Relaxed surfaces of Mo3CaLi4O12 (P2/c)

Miller indices refer to the conventional cell with roughly a = 15.2 Å, b = 5.9 Å, c = 5.0 Å, beta = 104.3°. A slab's termination, or an adsorbate's site, needn't be the most stable one. Unless it was free, the lattice is the bulk crystal's, which may come from another functional.

A (110) slab (4 Ca, 16 Li, 12 Mo and 48 O atoms), relaxed in r2SCAN:
80
Lattice="5.0275 0 0 -1.5431 15.7852 0 0 0 27.0902" pbc="T T F"
O -0.269 8.589 7.604
O 1.437 6.457 8.137
Li 3.563 10.004 8.403
O 1.259 13.987 8.355
Mo 0.688 7.866 8.842
O 4.355 3.501 9.089
O 2.069 9.067 9.059
O 2.821 11.803 9.193
Li 0.032 15.427 9.251
Ca 2.948 5.363 9.522
Mo 2.093 13.338 9.705
O 3.554 14.442 9.9
O 0.964 1.457 10.022
O -0.597 7.023 9.977
Li 1.29 10.573 10.017
O -0.445 9.516 10.156
Mo 0.118 2.931 10.521
O 0.706 12.414 10.721
O 1.466 4.183 10.791
O 1.941 7.228 10.767
Li 4.356 0.178 10.886
O 1.093 14.885 10.901
Mo 3.218 8.55 11.044
Li -0.981 11.231 10.992
O 3.81 2.006 11.494
O 4.022 4.503 11.584
O 2.383 10.016 11.556
Li 2.124 0.887 11.861
O 3.291 12.795 11.867
Mo -0.31 13.963 11.889
Ca 0.41 6.256 12.189
Li 1.63 11.771 12.428
O -1.027 15.503 12.373
O 3.874 7.913 12.546
O 1.324 2.507 12.687
Mo 2.72 3.723 12.713
O -0.107 10.6 13.04
Li 4.715 1.472 13.241
O 2.115 5.239 13.344
O 0.479 13.337 13.312
O 1.369 8.383 13.747
O 3.006 0.285 13.778
Li 3.797 12.15 13.849
O 3.591 3.022 14.05
Mo 0.764 9.899 14.377
O 2.16 11.115 14.403
O -0.389 5.709 14.544
Li 1.855 1.851 14.662
O 2.968 13.904 14.717
Ca 3.074 7.366 14.901
O 0.193 0.827 15.223
Li 1.361 12.735 15.23
Mo 2.251 15.444 15.201
O 1.101 3.606 15.535
O -0.538 9.119 15.506
O -0.325 11.616 15.596
Mo 0.266 5.072 16.047
Li 4.465 2.391 16.098
Li -0.871 13.444 16.204
O 0.849 14.522 16.19
O 1.544 6.394 16.323
O 2.018 9.439 16.3
O 2.778 1.208 16.369
Mo 3.367 10.691 16.569
O 3.93 4.106 16.935
Li 2.194 3.049 17.073
O 4.081 6.599 17.113
O 2.521 12.165 17.069
O 3.415 14.965 17.19
Mo 1.392 0.284 17.385
Ca 0.536 8.258 17.569
Li 1.909 13.98 17.839
O 0.663 1.819 17.897
O 1.416 4.555 18.032
O -0.871 10.121 18.001
Mo 2.797 5.756 18.249
Li -0.079 3.618 18.687
O 0.682 15.42 18.735
O 2.047 7.165 18.954
O 3.754 5.033 19.486

A (100) slab (2 Ca, 8 Li, 6 Mo and 24 O atoms), relaxed in r2SCAN with the first 16 atoms held:
40
Lattice="5.0275 0 0 0 5.8436 0 0 0 29.6215" pbc="T T F"
Li 3.167 0.71 12.228
Li 0.653 5.134 12.228
Li 0.276 2.225 12.291
Li 2.79 3.619 12.291
O 1.386 0.83 13.479
O 3.648 2.256 13.53
O 1.135 3.588 13.53
O 3.899 5.013 13.479
Mo 2.23 1.792 14.673
Mo 4.744 4.052 14.673
O 2.828 0.613 15.83
O 0.901 2.54 15.765
O 3.414 3.304 15.765
O 0.314 5.23 15.83
Ca 4.542 1.397 17.201
Ca 2.028 4.447 17.201
Li 3.784 1.975 8.319
Li 1.271 3.868 8.319
O 0.569 2.167 8.642
O 3.082 3.677 8.642
O 2.765 0.554 8.869
O 0.251 5.29 8.869
Mo 1.263 1.07 9.849
Mo 3.776 4.774 9.849
O 4.82 0.618 10.986
O 2.306 5.226 10.986
O 1.982 2.129 11.05
O 4.496 3.715 11.05
O 1.214 0.645 18.613
O 3.149 2.489 18.64
O 0.635 3.354 18.64
O 3.728 5.199 18.613
Mo 1.772 1.846 19.778
Mo 4.285 3.998 19.778
O 0.255 2.292 20.757
O 2.769 3.551 20.757
O 2.531 0.83 21.025
O 0.017 5.014 21.025
Li 4.333 0.871 21.38
Li 1.819 4.972 21.38

A (001) slab (6 Ca, 24 Li, 18 Mo and 72 O atoms), relaxed in r2SCAN:
120
Lattice="5.8436 0 0 0 15.0721 0 0 0 30.22" pbc="T T F"
O 0.526 4.737 6.956
O 2.862 6.135 7.572
O 4.969 1.137 7.892
O 2.706 14.509 7.959
Mo 1.507 5.233 8.251
O 5.663 9.634 8.288
O 2.08 11.42 8.261
Li 3.653 2.801 8.705
Li 1.306 13.351 8.744
Li 0.465 2.321 8.831
Ca 4.303 7.574 8.791
Mo 4.049 0.018 8.892
Li 3.815 11.926 8.99
O 1.969 3.618 9.064
O 0.455 6.368 9.214
Mo 1.202 10.206 9.208
O 4.977 13.601 9.443
O 2.277 8.817 9.681
O 4.909 3.726 9.859
O 3.437 1.196 10.091
O 3.186 5.943 10.161
O 0.507 1.025 10.416
O 2.031 13.772 10.538
O 0.623 11.166 10.575
O 3.573 11.065 10.744
O 5.192 8.682 10.809
Li 2.057 2.401 10.966
Mo 4.135 4.74 11.096
Ca 1.382 7.167 11.24
Li 4.852 1.926 11.302
Li 5.073 12.426 11.256
Mo 1.118 14.865 11.589
Li 2.099 12.068 11.669
Mo 4.147 9.716 11.795
O 5.355 5.71 11.901
O 3.549 3.281 12.096
O 0.826 3.272 12.374
O 2.2 0.71 12.581
O 2.64 5.54 12.592
O 3.184 8.347 12.587
O 0.433 13.363 12.569
O 5.265 0.535 12.751
O 3.586 13.205 12.903
O 5.059 10.578 12.992
O 2.251 10.591 13.168
O 0.548 8.159 13.289
Mo 1.776 4.178 13.531
Li 3.651 1.757 13.566
Li 0.661 1.611 13.892
Ca 4.399 6.671 13.854
Li 0.743 11.795 13.912
Mo 4.696 14.134 13.871
Mo 1.721 9.12 14.173
Li 3.582 11.566 14.273
O 0.601 5.153 14.399
O 2.238 2.734 14.596
O 3.739 0.13 14.89
O 5.03 2.698 14.87
O 5.226 12.773 15.015
O 3.285 4.969 15.081
O 2.559 7.779 15.139
O 0.617 15.047 15.205
O 0.814 10.05 15.35
O 2.105 12.618 15.33
O 3.606 10.014 15.624
O 5.243 7.594 15.821
Li 2.262 1.181 15.947
Mo 4.123 3.627 16.047
Li 5.101 0.952 16.308
Li 5.183 11.136 16.328
Mo 1.148 13.685 16.349
Ca 1.445 6.076 16.366
Mo 4.067 8.569 16.689
Li 2.193 10.99 16.654
O 5.296 4.588 16.931
O 3.593 2.157 17.052
O 0.785 2.169 17.228
O 2.257 14.615 17.317
O 0.579 12.212 17.469
O 2.66 4.4 17.633
O 3.204 7.208 17.628
O 3.643 12.037 17.639
O 5.411 14.457 17.651
O 5.018 9.475 17.846
O 2.294 9.466 18.124
O 0.489 7.037 18.319
Mo 1.696 3.031 18.425
Li 3.745 0.68 18.551
Mo 4.726 12.954 18.631
Li 0.992 10.821 18.918
Li 0.771 0.322 18.964
Ca 4.462 5.58 18.98
Mo 1.709 8.008 19.125
Li 3.787 10.346 19.254
O 0.652 4.065 19.411
O 2.27 1.683 19.476
O 5.22 1.582 19.645
O 3.813 14.048 19.682
O 5.336 11.722 19.804
O 2.657 6.805 20.059
O 2.406 11.552 20.129
O 0.934 9.021 20.361
O 3.567 3.93 20.539
O 0.866 14.218 20.777
Mo 4.642 2.541 21.012
O 5.388 6.38 21.006
Li 2.028 0.822 21.23
O 3.875 9.129 21.156
Mo 1.794 12.729 21.328
Ca 1.541 5.173 21.429
Li 5.379 10.426 21.389
Li 2.191 9.947 21.515
Li 4.537 14.468 21.476
O 0.181 3.113 21.932
O 3.764 1.327 21.959
Mo 4.337 7.514 21.969
O 0.874 11.611 22.328
O 3.137 13.311 22.261
O 2.982 6.612 22.648
O 5.318 8.01 23.264

A (30-1) slab (6 Ca, 24 Li, 18 Mo and 72 O atoms), relaxed in r2SCAN:
120
Lattice="5.8436 0 0 0 18.696 0 0 0 25.8665" pbc="T T F"
O 4.62 10.642 6.871
O 2.975 15.984 7.027
O 2.476 8.366 7.255
O 0.274 2.598 7.418
O 1.983 5.216 7.394
Li 0.942 6.932 7.425
Li 0.571 0.579 7.598
Li 3.706 6.239 7.598
O 5.143 7.95 7.577
Mo 3.95 9.241 7.727
O 4.863 18.077 7.827
Ca 4.353 12.737 7.893
O 2.485 11.31 8.051
Mo 1.374 3.728 8.205
O 5.282 15.113 8.211
Mo 4.122 16.485 8.196
O 5.317 5.208 8.285
O 2.786 2.709 8.355
Li 3.651 0.948 8.451
O 2.14 18.476 8.552
O 0.348 12.617 9.228
O 3.769 9.479 9.513
O 0.771 9.817 9.642
Mo 1.573 11.374 9.559
O 3.679 6.705 9.781
Li 2.209 8.115 9.755
O 3.067 13.136 9.787
Ca 1.229 14.81 9.834
O 3.243 16.428 9.797
O 0.912 3.865 9.995
Mo 4.907 5.488 10.007
Li 5.279 8.382 10.044
O 0.622 6.841 10.183
Li 5.293 2.517 10.292
O 0.456 16.969 10.315
Mo 1.662 18.277 10.269
O 0.779 1.061 10.421
O 3.99 4.027 10.429
O 3.729 1.165 10.529
Li 2.51 2.707 10.467
O 2.15 11.361 11.34
O 5.111 14.259 11.272
Li 3.561 9.867 11.464
O 4.845 11.542 11.524
Mo 3.892 13.01 11.498
O 2.073 8.355 11.727
O 2.454 14.651 11.836
Li 0.765 9.91 11.898
Ca 4.345 16.387 11.893
O 2.58 18.098 11.894
O 5.435 5.511 11.97
O 5.195 8.512 12.031
Li 0.849 3.957 12.123
Mo 1.151 6.875 12.079
Mo 4.164 1.063 12.322
O 2.312 5.592 12.275
O 5.156 2.503 12.38
Li 3.796 4.169 12.403
O 5.298 18.437 12.535
O 2.394 2.652 12.551
O 3.45 12.942 13.316
O 0.545 15.853 13.332
Li 2.047 11.425 13.463
O 0.688 13.091 13.487
Mo 1.68 14.531 13.545
O 3.532 10.002 13.592
Li 4.995 11.637 13.744
O 0.648 7.082 13.836
Mo 4.693 8.719 13.788
O 0.409 10.083 13.896
O 3.39 0.943 14.03
Li 5.079 5.684 13.969
O 3.264 16.192 13.972
Ca 1.498 17.903 13.973
O 3.771 7.239 14.139
O 0.999 4.052 14.342
Mo 1.951 2.584 14.369
Li 2.282 5.727 14.403
O 3.693 4.233 14.526
O 0.733 1.335 14.595
O 2.115 14.429 15.338
O 1.854 11.567 15.437
Li 3.334 12.887 15.399
O 5.064 14.533 15.445
Li 0.55 13.077 15.574
Mo 4.182 16.013 15.597
O 5.388 17.321 15.551
O 5.222 8.753 15.683
Li 0.565 7.212 15.823
Mo 0.937 10.106 15.859
O 4.932 11.729 15.872
Ca 4.615 0.784 16.033
O 2.776 2.458 16.079
Li 3.635 7.479 16.111
O 2.165 8.889 16.086
O 2.601 17.862 16.07
O 5.072 5.777 16.224
Mo 4.27 4.22 16.307
O 2.075 6.115 16.354
O 5.495 2.977 16.639
O 3.704 15.814 17.315
Li 2.193 14.646 17.416
O 3.057 12.885 17.511
O 0.527 10.386 17.581
O 0.562 0.481 17.655
Mo 4.469 11.866 17.661
Mo 1.721 17.805 17.67
O 3.359 4.284 17.815
Ca 1.491 2.857 17.973
O 0.981 16.213 18.039
Mo 1.894 6.353 18.139
O 0.701 7.644 18.29
Li 2.138 9.355 18.268
Li 5.272 15.015 18.268
Li 4.901 8.662 18.442
O 5.569 12.996 18.449
O 3.86 10.378 18.472
O 3.368 7.228 18.612
O 2.869 18.306 18.839
O 1.223 4.952 18.996

A (21-1) slab (6 Ca, 24 Li, 18 Mo and 72 O atoms), relaxed in r2SCAN:
120
Lattice="7.7087 0 0 3.4234 15.4866 0 0 0 27.8742" pbc="T T F"
O 7.845 6.264 7.653
Li 3.509 3.576 8.155
O 4.749 2.106 8.549
O 4.453 5.2 8.693
O 3.356 7.741 8.958
O 6.028 7.713 9.099
Li 3.68 14.113 9.075
Mo 7.946 6.511 9.33
Li 6.016 4.039 9.396
O 4.939 12.587 9.469
O 2.521 2.744 9.604
Mo 4.589 6.717 9.609
O 0.929 0.332 9.684
O 1.53 5.442 9.842
O 8.508 8.176 9.854
O 7.548 2.904 9.973
O 8.646 11.107 10.232
Mo 4.483 1.858 10.274
O 6.615 5.616 10.344
Ca 2.632 9.402 10.365
O 10.216 13.494 10.399
Li 6.014 14.775 10.399
Mo 1.144 1.912 10.51
Ca 6.795 9.446 10.465
Li 2.962 4.441 10.59
O 5.728 0.725 10.744
O 7.543 13.624 10.905
O 4.831 3.435 10.971
O 3.124 0.893 11.202
O 4.762 8.572 11.231
Mo 4.826 12.373 11.206
Mo 8.903 12.579 11.192
O 3.972 6.153 11.29
Li 8.009 4.683 11.354
Li 10.678 15.155 11.379
O 3.386 11.367 11.632
O 6.173 11.319 11.678
O 4.872 14.019 11.841
O 1.72 3.516 11.99
Li 5.5 5.046 11.966
O 0.554 1.312 12.229
Li 8.013 15.436 12.254
O 8.681 6.394 12.427
O 2.559 8.868 12.574
O 7.588 8.901 12.667
Li 2.074 0.217 12.887
Mo 4.498 7.872 12.918
O 9.56 14.421 12.926
Li 2.742 5.284 12.968
O 8.798 12.002 12.956
O 6.938 3.954 13.097
O 5.767 6.714 13.262
Mo 8.858 7.862 13.34
O 5.196 1.653 13.397
Li 7.047 0.57 13.749
Mo 1.152 2.954 13.701
O 4.33 4.292 13.668
O 4.984 9.296 13.854
Ca 3.132 10.821 13.943
Ca 7.023 10.794 13.931
O 6.971 14.654 13.916
O 3.184 6.961 13.958
O 5.171 12.319 14.02
Li 7.394 5.559 14.125
O 2.402 1.836 14.206
Mo 5.58 3.175 14.173
O 1.536 4.476 14.477
Mo 9.006 13.753 14.534
O 4.388 14.901 14.612
O 7.503 2.175 14.777
Li 3.99 0.845 14.906
O 8.304 7.194 14.948
O 9.066 9.613 14.919
Li 4.657 5.912 14.987
Mo 5.657 13.743 14.956
O 10.275 12.715 15.207
O 7.596 12.748 15.3
O 9.182 15.221 15.447
O 6.177 4.817 15.645
Li 2.142 6.179 15.621
Li 1.231 1.083 15.908
O 5.012 2.613 15.884
O 5.283 7.596 16.034
O 6.769 10.249 16.243
O 3.982 10.296 16.196
Li 6.432 1.446 16.521
Li 7.186 6.46 16.495
O 5.393 13.043 16.643
O 6.183 15.462 16.584
O 3.608 5.236 16.672
Mo 8.96 9.037 16.682
Mo 5.329 9.243 16.668
O 1.901 2.693 16.903
O 2.612 7.991 16.969
O 8.713 5.404 17.13
Li 3.769 1.688 17.284
Mo 5.588 4.217 17.364
Ca 3.36 12.17 17.41
O 0.117 0.512 17.531
Li 4.141 6.84 17.475
O 7.647 8.121 17.476
Ca 7.523 12.213 17.509
Mo 2.249 4.271 17.6
O 9.218 10.509 17.642
O 6.892 3.224 17.901
O 5.201 0.687 18.033
O 9.355 13.439 18.02
O 5.802 5.796 18.19
O 4.21 3.385 18.27
Mo 5.566 14.898 18.265
O 5.216 9.028 18.406
Li 0.715 2.09 18.478
Mo 9.918 15.104 18.544
Li 6.475 7.502 18.799
O 4.127 13.902 18.775
O 6.799 13.874 18.917
O 2.279 0.929 19.181
O 1.982 4.022 19.325
Li 3.222 2.552 19.719
O 10.018 15.351 20.222

A (20-1) slab (6 Ca, 24 Li, 18 Mo and 72 O atoms), relaxed in r2SCAN:
120
Lattice="5.8436 0 0 0 16.0685 0 0 0 31.962" pbc="T T F"
O 3.017 7.765 8.001
O 5.186 9.595 8.742
Li 0.392 5.08 8.896
O 5.425 6.746 8.927
O 5.46 3.336 9.049
Mo 4.295 8.093 9.078
O 2.756 9.947 9.809
Li 2.497 0.381 10.025
O 3.265 14.677 9.961
O 3.126 2.138 10.077
Ca 4.701 11.231 10.131
Mo 4.309 3.414 10.351
O 3.561 5.002 10.36
Li 2.276 6.469 10.722
O 0.637 5.074 10.899
O 3.755 7.824 10.88
O 5.543 13.349 10.927
Li 5.082 6.376 10.971
O 1.02 7.995 11.11
Mo 1.961 9.462 11.318
Mo 4.365 14.638 11.313
O 0.688 10.704 11.424
O 5.07 0.171 11.461
Li 0.714 1.774 11.927
O 2.164 0.313 11.983
O 5.044 2.984 11.991
O 3.374 11.046 12.053
Li 3.642 1.559 12.228
O 2.02 3.238 12.474
Ca 1.422 12.567 12.538
Mo 1.114 4.755 12.603
O 2.251 6.055 12.817
O 3.381 14.137 12.757
Li 3.741 7.505 12.88
O 5.314 6.054 13.057
Li 0.765 7.641 13.199
O 2.429 9.035 13.153
O 5.126 9.039 13.4
O 0.512 14.552 13.419
Mo 1.645 15.901 13.641
Mo 4.104 10.422 13.706
O 5.281 11.744 13.801
O 0.67 1.228 13.997
Li 4.995 2.803 14.049
O 3.491 1.342 14.199
O 0.495 4.225 14.381
O 2.6 11.973 14.435
Li 2.14 2.846 14.464
O 3.627 4.281 14.682
Ca 4.417 13.655 14.812
Mo 4.746 5.616 14.859
O 3.776 7.075 14.982
Li 2.312 8.473 15.17
O 2.526 15.331 15.17
O 0.636 7.084 15.333
O 3.665 9.97 15.463
Li 5.177 8.569 15.573
O 0.891 10.042 15.715
O 5.211 15.624 15.81
Mo 4.029 0.856 15.917
Mo 1.815 11.479 16.045
O 4.952 2.293 16.247
O 0.632 12.779 16.152
Li 0.667 3.766 16.389
O 2.179 2.365 16.499
O 5.207 5.251 16.629
Li 3.531 3.862 16.792
O 3.317 13.072 16.792
O 2.068 5.26 16.98
Mo 1.098 6.719 17.103
Ca 1.426 14.749 17.15
O 2.217 8.054 17.28
O 3.243 0.361 17.527
Li 3.703 9.488 17.498
O 5.349 8.11 17.581
O 2.353 10.993 17.763
Li 0.848 9.531 17.913
O 5.174 11.107 17.965
O 0.562 0.591 18.161
Mo 1.739 1.912 18.256
Mo 4.199 12.502 18.321
O 5.332 13.851 18.543
O 0.717 3.295 18.562
O 3.415 3.3 18.809
Li 5.079 4.694 18.763
O 0.529 6.281 18.905
Li 2.103 4.829 19.082
O 3.593 6.28 19.145
O 2.462 14.266 19.205
Mo 4.73 7.58 19.359
Ca 4.421 15.836 19.424
O 3.823 9.096 19.488
Li 2.202 10.776 19.734
O 2.47 1.289 19.909
O 0.8 9.35 19.971
Li 5.13 10.56 20.035
O 3.68 12.022 19.979
O 5.155 1.631 20.538
O 0.773 12.164 20.501
Mo 3.882 2.873 20.644
Mo 1.478 13.765 20.649
O 4.824 4.339 20.852
Li 0.762 5.958 20.991
O 0.301 15.054 21.035
O 2.089 4.511 21.082
O 5.206 7.261 21.063
Li 3.568 5.866 21.24
O 2.283 7.333 21.602
Mo 1.535 8.92 21.611
Ca 1.143 1.104 21.831
O 2.718 10.196 21.885
Li 3.347 11.953 21.937
O 2.578 13.726 22.001
O 3.088 2.388 22.153
Mo 1.549 4.242 22.884
O 0.383 8.999 22.913
O 0.418 5.589 23.035
Li 5.452 7.255 23.066
O 0.657 2.74 23.22
O 2.827 4.57 23.961

A (20-1) slab (10 Ca, 40 Li, 30 Mo and 120 O atoms), relaxed in r2SCAN:
200
Lattice="5.8436 0 0 0 16.0685 0 0 0 41.1379" pbc="T T F"
O 2.997 7.691 8.02
O 5.147 9.572 8.712
Li 0.419 5.074 8.914
O 5.438 6.733 8.935
O 5.484 3.335 9.067
Mo 4.284 8.06 9.074
O 2.714 9.917 9.782
O 3.242 14.669 9.942
Li 2.504 0.388 10.014
O 3.147 2.138 10.082
Ca 4.668 11.203 10.112
Mo 4.331 3.411 10.368
O 3.584 4.998 10.384
Li 2.298 6.457 10.739
O 0.655 5.068 10.926
O 3.765 7.824 10.884
O 5.507 13.32 10.907
Li 5.137 6.406 10.984
O 1.019 7.966 11.127
Mo 1.944 9.451 11.307
Mo 4.338 14.616 11.296
O 0.655 10.675 11.407
O 5.059 0.141 11.45
Li 0.75 1.776 11.929
O 2.171 0.301 11.974
O 5.07 2.968 12.003
O 3.343 11.003 12.024
Li 3.676 1.525 12.227
O 2.059 3.234 12.48
Ca 1.384 12.543 12.516
Mo 1.149 4.746 12.623
O 3.35 14.111 12.739
O 2.282 6.049 12.834
Li 3.734 7.509 12.887
O 5.34 6.067 13.088
Li 0.766 7.662 13.214
O 2.403 9.022 13.162
O 5.094 9.019 13.424
O 0.493 14.533 13.398
Mo 1.637 15.871 13.624
Mo 4.054 10.398 13.707
O 5.23 11.721 13.771
O 0.68 1.209 13.985
Li 5.023 2.802 14.051
O 3.515 1.331 14.193
O 0.536 4.22 14.392
O 2.537 11.909 14.387
Li 2.176 2.832 14.457
O 3.68 4.285 14.699
Ca 4.393 13.627 14.794
Mo 4.777 5.642 14.874
O 3.772 7.07 15.02
Li 2.278 8.471 15.199
O 2.517 15.313 15.152
O 0.628 7.093 15.372
O 3.632 9.966 15.479
Li 5.17 8.587 15.586
O 0.858 10.007 15.751
O 5.202 15.595 15.797
Mo 4.041 0.846 15.905
Mo 1.789 11.46 16.039
O 0.592 12.742 16.111
O 4.993 2.265 16.24
Li 0.714 3.77 16.37
O 2.233 2.364 16.466
Li 3.594 3.85 16.748
O 5.256 5.251 16.653
O 3.287 12.945 16.686
O 2.145 5.294 16.984
Mo 1.116 6.705 17.145
Ca 1.391 14.691 17.12
O 2.186 8.074 17.321
O 3.242 0.345 17.516
Li 3.64 9.516 17.519
O 5.286 8.118 17.639
O 2.263 10.991 17.8
Li 0.723 9.617 17.903
O 5.018 11.057 18.047
O 0.578 0.581 18.117
Mo 1.757 1.882 18.209
Mo 4.051 12.485 18.339
O 5.226 13.789 18.413
O 0.809 3.317 18.515
Li 5.132 4.796 18.659
O 3.582 3.395 18.75
O 0.592 6.283 18.933
Li 2.22 4.879 19.026
O 2.544 13.98 18.988
O 3.703 6.321 19.249
Mo 4.763 7.703 19.421
Ca 4.422 15.743 19.409
O 3.714 9.095 19.589
O 2.544 1.415 19.84
Li 2.233 10.531 19.823
O 0.591 9.146 19.93
O 3.589 12.019 20.096
Li 5.129 10.631 20.193
O 0.825 12.088 20.342
O 5.231 1.622 20.421
Mo 4.058 2.928 20.499
Mo 1.785 13.519 20.639
O 0.613 14.824 20.717
O 5.018 4.359 20.796
Li 0.714 5.815 20.945
O 2.255 4.427 21.042
O 5.252 7.3 21.208
Li 3.61 5.916 21.315
O 3.3 15.031 21.298
O 2.13 7.352 21.549
Ca 1.421 0.703 21.729
Mo 1.08 8.743 21.717
O 2.14 10.125 21.889
O 3.299 2.466 22.15
Li 3.624 11.567 22.112
O 5.252 10.163 22.205
O 2.262 13.052 22.388
Li 0.712 11.65 22.479
O 5.035 13.129 22.623
O 0.617 2.657 22.725
Mo 1.793 3.961 22.799
Mo 4.087 14.564 22.929
O 5.266 15.865 23.021
O 0.825 5.39 23.091
Li 5.12 6.829 23.235
O 3.581 5.455 23.337
O 0.557 8.329 23.499
O 2.602 0.033 23.622
Li 2.204 6.93 23.619
O 3.658 8.372 23.817
Ca 4.452 1.755 24.017
Mo 4.728 9.741 23.993
O 3.699 11.152 24.154
Li 2.249 12.596 24.39
O 2.557 3.501 24.452
O 0.587 11.195 24.485
O 3.611 14.082 24.672
Li 5.129 12.676 24.768
O 0.851 14.181 24.898
O 5.252 3.704 25.027
Mo 4.054 4.987 25.099
Mo 1.802 15.6 25.233
O 0.642 0.851 25.341
O 4.985 6.439 25.387
Li 0.673 7.859 25.552
O 2.212 6.481 25.659
O 5.216 9.353 25.766
Li 3.566 7.976 25.939
O 3.327 1.133 25.986
O 2.071 9.376 26.118
Ca 1.45 2.819 26.343
Mo 1.067 10.804 26.264
O 2.164 12.161 26.439
O 5.308 12.226 26.746
Li 3.667 13.614 26.681
O 3.306 4.538 26.751
O 2.329 15.115 26.945
Li 0.82 13.644 27.087
O 5.164 15.237 27.153
O 0.614 4.725 27.367
Mo 1.79 6.048 27.431
Mo 4.207 0.575 27.514
O 5.351 1.914 27.74
O 0.75 7.427 27.713
Li 5.077 8.784 27.924
O 3.44 7.424 27.976
O 0.503 10.38 28.05
Li 2.11 8.937 28.251
O 3.562 10.397 28.304
O 2.494 2.336 28.399
Mo 4.694 11.701 28.515
Ca 4.459 3.903 28.622
O 3.784 13.212 28.658
Li 2.168 14.921 28.911
O 2.5 5.444 29.114
O 0.774 13.479 29.135
O 3.673 0.076 29.164
Li 5.094 14.67 29.209
O 0.785 0.237 29.688
O 5.189 5.772 29.731
Mo 1.506 1.83 29.841
Mo 3.9 6.995 29.831
O 4.824 8.48 30.011
O 0.337 3.126 30.231
Li 0.706 10.04 30.154
O 5.189 11.378 30.212
O 2.079 8.622 30.254
Li 3.545 9.989 30.399
O 2.26 11.448 30.754
Mo 1.513 13.035 30.77
Ca 1.175 5.244 31.026
O 2.697 14.308 31.056
Li 3.339 16.059 31.124
O 2.602 1.777 31.196
O 3.13 6.529 31.356
Mo 1.559 8.386 32.064
O 0.36 13.111 32.071
O 0.406 9.714 32.203
Li 5.424 11.373 32.224
O 0.696 6.874 32.426
O 2.847 8.755 33.118
